Relaxed structures: amorphous In33Ga29Zn21W17 oxide

A learned potential made each cell by melting and quenching, and DFT then relaxed it at 0 K.

A cell of the glass, with its volume free (Ga11In13O62W6Zn8), relaxed in r2SCAN+rVV10:
100
Lattice="10.8144 0 0 0 10.8144 0 0 0 10.8144" pbc="T T T"
O 0.408 7.092 0.008
O 3.187 5.84 0.084
In 0.068 1.414 0.246
O 8.487 8.253 0.206
In 4.633 9.117 0.361
O 8.922 0.531 0.618
O 6.656 2.107 0.855
O 3.841 0.192 1.084
O 9.65 2.857 1.187
O 2.88 8.34 1.249
In 10.027 7.778 1.644
Ga 2.547 3.077 1.652
W 2.702 6.468 1.679
O 9.817 5.62 1.84
In 1.936 10.231 1.771
W 8.126 1.857 1.937
Zn 5.226 1.148 1.99
O 6.962 6.239 2.017
O 1.313 1.646 2.076
O 1.836 4.707 2.13
O 0.059 9.573 2.363
O 5.513 8.813 2.508
O 4.042 2.631 2.665
O 4.09 6.299 2.692
O 1.191 7.112 2.705
O 7.852 3.412 2.835
Ga 8.287 5.206 2.784
O 6.934 0.771 2.981
O 9.425 1.105 3.215
Ga 6.818 7.671 3.216
O 8.578 8.221 3.229
Ga 0.228 1.984 3.526
Zn 0.52 5.208 3.575
O 2.719 10.063 3.773
Ga 4.348 9.115 3.868
In 9.51 9.946 3.967
O 10.584 3.564 4.216
Ga 4.385 3.127 4.429
O 8.457 5.492 4.565
In 1.426 8.147 4.633
O 6.184 2.559 4.656
O 5.111 10.602 4.77
O 0.985 0.996 4.903
O 6.106 7.29 4.942
O 3.466 7.848 4.881
O 3.914 4.703 5.082
W 6.533 0.829 5.185
Zn 8.824 3.719 5.243
O 0.615 6.302 5.158
O 7.941 10.54 5.246
Ga 2.692 0.402 5.328
Ga 4.478 6.35 5.313
O 10.586 9.014 5.472
O 3.653 1.945 5.728
In 9.576 6.69 5.909
O 8.882 2.087 6.182
Zn 0.042 1.932 6.268
O 8.363 8.164 6.643
O 2.578 9.843 6.644
Ga 6.578 7.763 6.798
O 6.249 1.166 6.921
O 0.841 3.519 7.105
O 8.715 4.746 7.052
O 4.576 6.924 7.141
O 5.607 9.272 7.232
Zn 9.51 9.593 7.23
O 5.986 4.08 7.267
Zn 4.535 2.703 7.388
O 10.582 0.413 7.594
Ga 3.836 8.691 7.561
O 10.497 6.406 7.853
In 8.966 1.648 8.243
W 7.379 4.711 8.229
O 6.954 6.52 8.179
O 3.277 4.195 8.306
O 2.195 1.656 8.417
O 2.49 7.323 8.532
In 1.55 10.449 8.452
In 5.877 10.758 8.65
W 1.65 3.423 8.669
O 0.196 8.813 8.671
O 8.134 10.546 8.713
W 0.751 7.123 9.037
O 4.862 1.753 9.135
O 7.692 2.999 9.077
In 4.308 5.952 9.069
O 3.7 9.836 9.127
O 10.585 2.705 9.445
O 0.972 4.974 9.569
O 5.905 4.844 9.884
O 8.484 5.362 9.878
Zn 5.964 2.963 10.127
O 5.319 7.526 10.112
Zn 3.317 1.107 10.185
Ga 8.079 9.957 10.519
O 1.373 10.751 10.567
O 2.314 2.795 10.674
In 7.068 6.641 10.72
O 6.275 10.281 10.653
In 10.103 4.554 10.799

A cell of the glass, with its volume free (Ga11In13O65W7Zn8), relaxed in r2SCAN+rVV10:
104
Lattice="11.1395 0 0 0 11.1395 0 0 0 11.1395" pbc="T T T"
In 0.372 3.507 0.015
Ga 7.44 1.731 0.078
O 1.182 1.392 0.169
O 2.879 7.213 0.286
O 3.823 0.091 0.46
O 7.81 9.596 0.537
W 2.05 11.053 0.621
O 4.474 3.476 0.801
O 8.513 6.083 0.99
O 5.569 6.293 0.964
In 5.772 9.897 0.968
O 6.269 0.738 1.202
O 7.624 2.893 1.507
O 1.624 3.924 1.645
Ga 4.087 7.173 1.717
O 10.315 3.459 1.814
Zn 1.731 5.836 1.836
O 0.578 7.397 1.833
Zn 8.675 4.406 1.916
Ga 7.046 6.556 1.948
Ga 8.714 9.385 2.055
O 4.562 8.871 2.339
O 1.726 10.48 2.292
In 3.595 3.702 2.653
O 7.378 8.197 2.75
O 3.399 5.872 2.81
In 7.363 1.432 2.973
O 8.769 11.036 2.964
O 3.349 1.635 3.225
O 0.626 1.652 3.168
O 10.187 8.973 3.15
W 0.3 3.405 3.354
O 0.1 5.441 3.358
O 7.408 5.388 3.448
W 11.039 7.252 3.608
Ga 1.924 0.467 3.813
Zn 4.664 9.757 4.011
O 5.984 0.267 4.069
O 5.064 3.317 4.177
O 1.914 3.794 4.223
Ga 9.732 10.409 4.445
Ga 6.616 4.145 4.623
Ga 4.606 1.51 4.653
O 7.706 2.643 4.695
O 10.25 3.299 4.666
O 9.633 6.945 4.7
In 7.594 7.43 4.666
O 1.206 7.705 4.694
O 5.562 6.949 4.861
O 3.313 10.977 4.911
O 0.399 10.903 5.01
O 8.386 9.269 5.442
O 9.11 0.51 5.741
Zn 2.245 4.718 5.836
O 5.375 9.33 5.81
In 7.001 10.881 5.927
Ga 9.123 2.445 5.995
W 4.605 7.483 6.333
O 3.618 6.008 6.371
O 5.205 1.159 6.49
O 6.636 4.579 6.468
O 3.084 8.573 6.454
O 7.657 6.963 6.722
O 10.971 1.903 6.846
O 0.869 5.63 6.807
W 0.11 0.123 6.908
O 3.044 3.261 6.929
O 9.327 4.336 6.945
In 1.232 7.663 6.909
O 10.914 9.211 6.904
In 3.795 10.69 6.93
In 9.046 8.502 7.384
O 1.772 0.058 7.476
W 7.92 5.318 7.517
O 8.174 2.155 7.644
O 5.328 7.584 7.989
O 6.953 10.675 8.001
Zn 6.365 1.485 8.16
O 9.589 6.535 8.234
In 11.028 4.91 8.443
O 10.147 11.1 8.424
W 3.279 3.447 8.68
O 4.346 10.026 8.74
Ga 9.418 1.675 8.919
O 1.773 7.583 8.912
Ga 6.151 9.222 8.88
O 4.567 4.621 9.112
O 7.95 8.553 9.138
O 3.616 1.848 9.334
O 7.499 5.265 9.253
O 1.742 4.014 9.436
O 10.34 3.159 9.472
In 3.496 8.383 9.711
O 6.254 2.203 9.919
Zn 9.031 10.056 10.174
In 8.957 6.859 10.276
O 8.869 0.867 10.494
O 10.964 5.655 10.503
O 5.424 8.633 10.537
O 1.681 9.709 10.659
In 0.791 7.586 10.811
O 10.122 8.544 10.769
Zn 5.301 4.81 10.886
Zn 4.717 1.789 11.125

A cell of the glass, with its volume free (Ga12In12O62W6Zn8), relaxed in r2SCAN+rVV10:
100
Lattice="10.8359 0 0 0 10.8359 0 0 0 10.8359" pbc="T T T"
O 6.4 6.482 0.02
O 2.875 4.094 0.06
O 1.614 7.052 0.214
O 1.918 10.053 0.233
O 1.419 1.539 0.553
Ga 10.689 7.438 0.578
Ga 2.888 8.466 0.65
O 8.739 4.407 0.789
O 6.561 0.786 0.853
In 7.233 2.898 0.941
W 4.805 0.479 1.047
O 9.684 0.905 0.966
O 4.06 6.627 1.029
O 10.328 9.201 0.993
Ga 2.335 5.561 1.061
W 0.421 0.003 1.172
Zn 8.191 9.721 1.161
O 0.658 4.478 1.262
O 4.412 9.604 1.392
W 5.721 6.839 1.84
O 6.942 8.245 1.854
O 3.92 1.692 2.029
Ga 9.912 4.893 2.168
O 10.367 6.707 2.248
O 6.443 5.4 2.51
O 2.256 8.495 2.476
O 0.645 0.041 2.932
O 6.906 2.903 2.945
O 2.529 5.557 2.915
O 8.323 10.21 3.06
O 5.587 0.168 3.187
O 4.999 7.444 3.464
In 0.895 7.432 3.736
In 7.443 1.168 3.757
O 9.226 4.579 3.836
Ga 4.396 1.578 3.867
O 1.334 3.132 3.898
In 6.704 9.126 3.859
O 4.028 3.481 4.032
In 3.43 9.32 4.01
Zn 7.298 4.467 4.065
Zn 10.012 10.288 4.193
W 2.47 4.457 4.347
O 9.481 1.536 4.422
O 3.027 0.503 4.542
O 10.143 8.419 4.649
O 1.066 5.589 5.079
O 7.342 7.639 5.193
O 2.228 8.134 5.196
In 1.429 1.527 5.324
O 5.53 1.831 5.348
O 5.136 9.309 5.277
Zn 10.254 4.561 5.468
O 3.642 5.456 5.639
O 7.717 0.293 5.744
O 6.32 5.013 5.747
In 5.348 7.029 5.677
Ga 9.043 7.7 5.928
O 10.809 0.232 6.065
In 4.752 3.59 6.21
Zn 5.637 0.195 6.307
W 9.103 1.526 6.283
O 2.532 3.167 6.254
O 8.164 3.044 6.401
O 10.744 2.848 6.518
O 9.429 5.998 6.643
In 2.277 6.786 6.801
Zn 7.79 4.93 7.013
O 4.206 7.533 7.361
O 9.208 8.865 7.359
Ga 1.254 3.49 7.754
In 0.322 9.811 7.752
O 8.95 0.777 7.932
O 1.315 5.289 7.932
O 0.976 7.918 7.96
O 5.64 10.282 8.011
O 2.354 10.621 7.997
O 4.989 2.632 8.086
Zn 3.874 9.461 8.163
Zn 10.614 6.457 8.304
In 7.468 9.466 8.261
O 6.896 7.415 8.429
O 8.009 4.883 8.899
O 4.316 4.987 8.851
O 2.397 2.529 9.018
In 4.966 6.946 9.269
O 0.014 3.408 9.389
O 0.133 0.206 9.522
W 4.191 3.33 9.539
Ga 2.12 0.615 9.644
Ga 7.872 6.526 9.733
Ga 9.179 0.729 9.855
Ga 9.154 3.841 9.855
O 3.871 8.513 9.893
O 8.194 2.286 10.02
O 9.657 6.827 10.016
O 8.209 9.99 10.124
O 4.021 0.98 10.293
Ga 1.188 3.251 10.823
O 5.446 3.331 10.797

A cell of the glass, with its volume free (Ga10In12O62W7Zn8), relaxed in r2SCAN+rVV10:
99
Lattice="10.9267 0 0 0 10.9267 0 0 0 10.9267" pbc="T T T"
O 8.777 0.623 0.018
Ga 6.266 7.771 0.115
Ga 4.653 10.27 0.193
O 2.102 3.437 0.331
O 4.544 8.422 0.37
O 2.981 10.915 0.448
Ga 3.261 4.869 0.533
W 10.645 0.591 0.6
O 10.067 2.491 0.686
O 7.618 8.897 0.744
W 6.389 4.357 0.899
O 7.344 2.632 0.984
O 6.253 6.303 1.232
O 10.383 9.834 1.214
O 10.665 6.508 1.278
O 4.988 3.525 1.638
O 5.529 10.845 1.717
O 0.945 1.122 1.832
Zn 0.708 3.179 1.816
O 3.25 5.729 2.108
In 3.591 7.665 2.126
Zn 5.441 1.729 2.277
Zn 2.528 0.035 2.388
Zn 8.56 2.418 2.534
O 7.394 4.699 2.495
In 9.049 9.159 2.641
O 8.452 7.263 3.032
O 2.516 9.154 3.025
In 9.743 5.679 3.057
Ga 6.692 6.699 3.099
O 5.412 8.082 3.118
O 3.588 1.486 3.176
O 10.011 3.6 3.211
Ga 5.883 9.829 3.196
O 1.802 3.492 3.317
O 9.643 0.939 3.511
O 6.846 2.124 3.577
O 7.611 10.118 3.69
W 3.131 2.849 4.304
O 10.508 9.429 4.318
O 4.648 3.747 4.352
O 0.462 6.022 4.368
In 6.755 4.033 4.583
O 6.118 5.982 4.676
O 5.231 10.761 4.659
O 1.355 0.221 4.837
O 8.665 5.118 4.842
In 1.729 8.968 4.941
W 10.404 0.296 4.999
In 7.119 0.753 5.163
Ga 9.781 3.503 5.15
O 2.918 6.978 5.247
O 2.368 4.382 5.556
O 10.766 2.045 5.757
O 8.014 2.71 5.774
O 3.131 2.006 5.948
W 1.458 6.025 5.882
Zn 4.806 6.707 5.863
O 8.87 0.072 6.106
Ga 4.781 9.947 6.248
O 3.003 9.719 6.445
O 10.425 4.735 6.549
Ga 8.862 5.89 6.527
O 0.788 7.678 6.491
O 5.678 8.363 6.493
In 2.043 0.585 7.045
O 8.942 7.626 7.005
O 6.008 0.177 7.158
O 0.171 10.551 7.156
In 3.337 3.899 7.388
O 4.573 5.53 7.383
O 7.605 4.943 7.475
Zn 7.952 3.071 7.657
O 1.652 5.396 7.709
In 7.273 8.641 7.712
Zn 10.519 8.661 7.718
O 5.155 2.845 7.789
Zn 9.55 0.547 8.011
In 0.251 3.78 8.264
O 1.934 2.55 8.36
O 3.668 0.557 8.492
W 5.411 1.292 8.707
O 9.593 2.441 8.702
O 8.609 9.865 8.733
In 6.063 5.433 8.764
O 7.22 1.806 9.017
O 6.639 7.376 9.295
O 10.89 7.916 9.551
O 10.474 5.048 9.781
O 5.971 10.438 9.788
O 0.613 0.543 10.005
In 2.62 1.68 10.247
O 7.414 4.356 10.228
O 4.825 1.84 10.35
Ga 8.471 2.508 10.374
Ga 7.748 10.161 10.354
O 4.909 4.895 10.495
O 2.106 6.209 10.537
W 0.345 6.47 10.505

A cell of the glass, with its volume free (Ga11In13O62W6Zn8), relaxed in r2SCAN+rVV10:
100
Lattice="10.9747 0 0 0 10.9747 0 0 0 10.9747" pbc="T T T"
O 6.392 6.642 0.009
O 1.201 8.337 0.186
W 3.714 3.638 0.274
Ga 6.94 4.949 0.526
In 2.998 7.394 0.479
O 10.278 5.868 0.631
O 0.974 0.987 0.803
O 4.179 8.974 1.148
O 10.05 9.707 1.131
Zn 8.335 2.275 1.297
O 5.372 4.339 1.274
O 7.071 9.942 1.264
In 6.087 8.159 1.4
W 10.452 4.343 1.582
O 1.205 4.175 1.656
O 3.602 2.702 1.834
O 8.225 4.331 1.76
O 10.102 2.423 2.413
Ga 0.906 1.497 2.517
O 3.228 6.648 2.468
O 9.191 7.559 2.741
Zn 3.812 10.029 2.666
W 10.036 9.111 2.787
O 7.5 1.359 2.928
O 6.509 6.76 2.853
Ga 6.977 10.585 2.965
In 4.901 5.419 3.092
O 2.733 0.517 3.236
O 10.217 5.017 3.338
O 0.721 8.527 3.337
O 5.59 9.533 3.441
O 0.033 0.028 3.548
In 8.178 5.679 3.512
Ga 3.427 2.343 3.726
Ga 2.221 7.497 3.741
O 8.661 10.018 3.651
O 1.539 2.627 3.869
In 9.368 1.141 4.199
Zn 6.576 2.567 4.187
O 6.493 4.466 4.231
O 3.71 4.152 4.328
Zn 0.914 4.429 4.278
O 3.114 8.993 4.424
O 4.943 1.615 4.613
O 1.777 6.137 4.914
In 1.676 10.675 4.859
O 8.384 2.633 5.104
O 4.833 6.516 5.211
In 5.1 8.642 5.287
Ga 3.314 5.434 5.603
O 8.4 5.544 5.737
O 0.07 3.993 6.002
O 10.709 7.617 6.049
O 6.494 10.074 5.958
O 9.286 10.819 6.005
Ga 9.222 3.857 6.129
In 6.281 5.052 6.25
Zn 5.478 0.946 6.349
O 0.965 1.071 6.309
O 1.856 9.584 6.719
Zn 9.166 6.864 6.915
Ga 0.924 2.798 7.089
W 8.047 10.279 7.14
O 5.806 3.157 7.21
O 3.707 5 7.322
W 0.913 8.136 7.291
O 4.468 8.454 7.293
O 8.043 8.398 7.364
O 4.252 0.038 7.631
O 7.008 0.851 7.61
O 2.722 2.449 7.563
O 8.704 3.457 7.816
O 1.994 6.879 7.846
O 6.151 6.168 7.942
In 2.167 0.433 7.993
Ga 4.176 3.379 8.053
Zn 4.233 6.592 8.232
O 0.254 3.312 8.737
O 0.011 8.709 8.689
O 8.932 10.582 8.68
O 9.582 6.152 8.809
W 4.475 9.509 8.826
In 7.122 2.549 8.902
Ga 9.603 4.271 9.249
In 7.481 6.989 9.216
O 0.632 0.512 9.323
O 6.137 9.752 9.416
O 4.072 7.837 9.668
O 3.043 10.234 9.715
O 4.887 3.199 9.814
O 7.714 4.382 9.936
Ga 0.593 2.125 10.248
O 2.366 2.82 10.406
In 10.398 7.583 10.419
O 8.505 8.32 10.401
In 8.039 10.389 10.513
O 7.717 1.484 10.648
Zn 1.226 10.269 10.803
O 10.111 3.279 10.929
O 3.199 5.331 10.948

A cell of the glass, with its volume free (Ga11In13O65W7Zn8), relaxed in r2SCAN+rVV10:
104
Lattice="11.1478 0 0 0 11.1478 0 0 0 11.1478" pbc="T T T"
In 0.376 1.842 0.022
O 3.959 6.981 0.201
O 4.018 1.165 0.495
O 7.068 0.384 0.579
O 0.155 3.831 0.707
In 2.662 5.515 0.864
O 9.732 7.242 0.91
O 3.114 3.487 0.978
O 10.384 10.262 0.956
Ga 8.904 0.299 1.106
In 5.843 7.012 1.056
O 1.787 8.934 1.069
O 5.976 9.074 1.272
O 1.404 1.108 1.645
Ga 0.977 10.477 1.649
In 5.186 10.922 1.743
O 9.19 2.03 2.093
O 7.451 6.232 2.129
O 4.623 5.59 2.275
O 1.503 5.904 2.463
W 9.121 6.847 2.518
Zn 1.314 7.776 2.487
Zn 0.286 4.359 2.588
In 2.907 2.026 2.794
O 3.402 10.338 2.876
O 4.937 1.396 2.987
O 9.581 5.118 2.993
O 8.811 10.876 2.966
O 8.263 8.246 3.45
O 10.674 7.612 3.549
O 0.764 10.12 3.46
O 1.413 3.194 3.656
W 8.989 1.499 3.826
W 4.864 5.259 4.007
In 9.987 9.59 4.099
O 4.157 3.475 4.167
O 6.537 4.085 4.209
O 7.297 1.344 4.298
O 2.318 8.175 4.316
Ga 5.685 2.298 4.445
Ga 8.316 4.575 4.387
O 5.915 6.62 4.489
W 2.722 9.963 4.536
O 9.363 3.098 4.649
O 2.488 0.92 4.759
O 10.265 0.61 4.875
O 3.351 5.702 4.886
Ga 2.093 4.223 5.033
Zn 0.973 7.062 5.024
O 0.545 5.222 5.173
In 7.489 7.72 5.356
O 8.649 6.007 5.462
O 4.144 9.884 5.509
Ga 0.802 0.866 5.583
O 8.785 9.275 5.959
O 1.298 10.218 6.024
O 5.437 2.03 6.248
Zn 3.583 1.665 6.408
O 2.583 3.332 6.561
In 10.343 5.47 6.707
O 6.021 7.804 6.812
O 0.234 7.381 6.868
O 8.258 1.198 7.096
O 0.547 1.659 7.24
Zn 7.91 10.516 7.204
Zn 10.149 8.74 7.369
O 9.172 3.997 7.465
Zn 6.636 2.061 7.728
O 3.287 0.383 7.821
O 3.719 6.261 7.889
Ga 1.495 3.205 8.051
O 0.741 4.971 8.127
W 5.401 6.792 8.131
O 8.776 7.342 8.219
O 10.414 10.416 8.246
In 1.471 10.587 8.171
In 9.706 1.896 8.327
O 6.521 5.39 8.454
In 1.659 6.833 8.464
O 6.456 10.437 8.46
O 2.344 8.736 8.784
Ga 4.754 11.136 8.788
Ga 8.158 4.577 8.873
O 5.285 1.72 9.335
O 7.807 2.838 9.302
O 0.086 2.944 9.396
O 2.848 3.069 9.433
O 5.381 7.932 9.451
O 10.793 8.162 9.844
O 9.453 5.469 9.97
W 9.117 7.454 10.001
Ga 0.064 4.713 10.205
O 8.672 9.349 10.23
Ga 10.436 10.287 10.168
O 1.057 11.106 10.193
O 1.418 5.981 10.404
In 6.625 9.594 10.435
O 4.551 10.237 10.411
O 9.615 0.967 10.512
Zn 6.907 1.993 10.703
W 4.106 2.681 10.715
O 7.42 7.207 10.726
In 3.124 8.777 10.689
O 5.6 3.62 11.046
